Relaxed crystal structures

TiOBr2 (Imm2), relaxed in r2SCAN+D4:
{"group": "Imm2", "cell": {"a": 12.969, "b": 3.653, "c": 3.771}, "sites": [["Ti", "2a", 0, 0, 0], ["O", "2a", 0, 0, 0.4478], ["Br", "4c", 0.6397, 0, 0.4411]]}

GeWO4 (P2/c), relaxed in r2SCAN+rVV10:
{"group": "P2/c", "cell": {"a": 4.751, "b": 6.932, "c": 4.96, "beta": 84.29}, "sites": [["Ge", "2f", 0.5, 0.7163, 0.25], ["W", "2e", 0, 0.1553, 0.25], ["O", "4g", 0.2276, 0.9095, 0.4154], ["O", "4g", 0.2365, 0.3127, 0.3838]]}

AsOBr (C2), relaxed in r2SCAN+rVV10:
{"group": "C2", "cell": {"a": 10.726, "b": 4.467, "c": 6.105, "beta": 105.38}, "sites": [["As", "4c", 0.2958, 0.035, 0.1888], ["O", "4c", 0.2304, 0.915, 0.8991], ["Br", "4c", 0.1029, -0.0239, 0.3174]]}

AsOBr (C2), relaxed in r2SCAN+D4:
{"group": "C2", "cell": {"a": 10.826, "b": 4.495, "c": 6.141, "beta": 104.72}, "sites": [["As", "4c", 0.2941, 0.035, 0.1865], ["O", "4c", 0.2302, 0.9124, 0.9008], ["Br", "4c", 0.1037, 0.9785, 0.3176]]}

AsOBr (P21), relaxed in r2SCAN+rVV10:
{"group": "P2_1", "cell": {"a": 5.594, "b": 4.468, "c": 5.964, "beta": 109.08}, "sites": [["As", "2a", 0.0782, 0.035, 0.1992], ["O", "2a", 0.9591, 0.9151, 0.8939], ["Br", "2a", 0.6891, 0.9791, 0.2932]]}
